Relaxed structures: CsAuTeSe2

In CsAuTeSe2, a fraction x of the Cs atoms was replaced by Rb. Every composition used one cell of 10 atoms with 2 of these sites, and the atoms and the lattice relaxed.

CsAuTeSe2 (C2/c), relaxed in r2SCAN+D3(BJ)-ATM (our DFT code):
{"group": "C2/c", "cell": {"a": 6.83, "b": 13.275, "c": 7.818, "beta": 106.59}, "sites": [["Au", "4e", 0, 0.4269, 0.75], ["Cs", "4e", 0, 0.148, 0.75], ["Se", "8f", 0.2245, 0.4174, 0.5594], ["Te", "4e", 0, 0.2024, 0.25]]}

CsAuTeSe2 (C2/c), relaxed in PBEsol+D3(BJ) (SIESTA):
{"group": "C2/c", "cell": {"a": 6.756, "b": 12.703, "c": 7.289, "beta": 110.55}, "sites": [["Au", "4e", 0, 0.4224, 0.75], ["Cs", "4e", 0, 0.1431, 0.75], ["Se", "8f", 0.2156, 0.4135, 0.5358], ["Te", "4e", 0, 0.2301, 0.25]]}

CsRbAu2Te2Se4 (C2), relaxed in PBEsol (our DFT code):
{"group": "C2", "cell": {"a": 6.773, "b": 12.573, "c": 7.596, "beta": 106.29}, "sites": [["Au", "2a", 0, 0.5664, 0], ["Au", "2b", 0, 0.4322, 0.5], ["Cs", "2a", 0, 0.8501, 0], ["Rb", "2b", 0, 0.1472, 0.5], ["Se", "4c", 0.2218, 0.5821, 0.7981], ["Se", "4c", 0.2241, 0.4204, 0.3013], ["Te", "2a", 0, 0.2101, 0], ["Te", "2b", 0, 0.789, 0.5]]}

CsRbAu2Te2Se4 (C2), relaxed in OFR2 (VASP):
{"group": "C2", "cell": {"a": 6.816, "b": 12.581, "c": 7.685, "beta": 104.91}, "sites": [["Au", "2a", 0, 0.5656, 0], ["Au", "2b", 0, 0.4325, 0.5], ["Cs", "2a", 0, 0.8474, 0], ["Rb", "2b", 0, 0.1498, 0.5], ["Se", "4c", 0.2286, 0.5801, 0.8041], ["Se", "4c", 0.2314, 0.4227, 0.308], ["Te", "2a", 0, 0.2062, 0], ["Te", "2b", 0, 0.7929, 0.5]]}

CsRbAu2Te2Se4 (C2), relaxed in r2SCAN+D3(BJ)-ATM (our DFT code):
{"group": "C2", "cell": {"a": 6.865, "b": 12.665, "c": 7.795, "beta": 103.79}, "sites": [["Au", "2a", 0, 0.5662, 0], ["Au", "2b", 0, 0.4317, 0.5], ["Cs", "2a", 0, 0.8458, 0], ["Rb", "2b", 0, 0.1516, 0.5], ["Se", "4c", 0.2335, 0.5795, 0.8097], ["Se", "4c", 0.2363, 0.4233, 0.314], ["Te", "2a", 0, 0.2031, 0], ["Te", "2b", 0, 0.7959, 0.5]]}

CsRbAu2Te2Se4 (C2), relaxed in PBEsol+D3(BJ) (SIESTA):
{"group": "C2", "cell": {"a": 6.772, "b": 12.226, "c": 7.284, "beta": 108.26}, "sites": [["Au", "2a", 0, 0.5714, 0], ["Au", "2b", 0, 0.4254, 0.5], ["Cs", "2a", 0, 0.8514, 0], ["Rb", "2b", 0, 0.1471, 0.5], ["Se", "4c", 0.2279, 0.5849, 0.7902], ["Se", "4c", 0.2291, 0.4178, 0.2942], ["Te", "2a", 0, 0.2352, 0], ["Te", "2b", 0, 0.764, 0.5]]}

RbAuTeSe2 (C2/c), relaxed in r2SCAN (our DFT code):
{"group": "C2/c", "cell": {"a": 6.912, "b": 12.417, "c": 7.835, "beta": 101.38}, "sites": [["Au", "4e", 0, 0.435, 0.75], ["Rb", "4e", 0, 0.1549, 0.75], ["Se", "8f", 0.2437, 0.425, 0.566], ["Te", "4e", 0, 0.2026, 0.25]]}

RbAuTeSe2 (C2/c), relaxed in r2SCAN+D3(BJ)-ATM (our DFT code):
{"group": "C2/c", "cell": {"a": 6.865, "b": 12.17, "c": 7.742, "beta": 101.69}, "sites": [["Au", "4e", 0, 0.4369, 0.75], ["Rb", "4e", 0, 0.1563, 0.75], ["Se", "8f", 0.2431, 0.4252, 0.5624], ["Te", "4e", 0, 0.2062, 0.25]]}

RbAuTeSe2 (C2/c), relaxed in PBEsol+D3(BJ) (SIESTA):
{"group": "C2/c", "cell": {"a": 6.74, "b": 11.634, "c": 7.359, "beta": 104.98}, "sites": [["Au", "4e", 0, 0.4358, 0.25], ["Rb", "4e", 0, 0.1545, 0.25], ["Se", "8f", 0.2415, 0.4212, 0.0476], ["Te", "4e", 0, 0.238, 0.75]]}
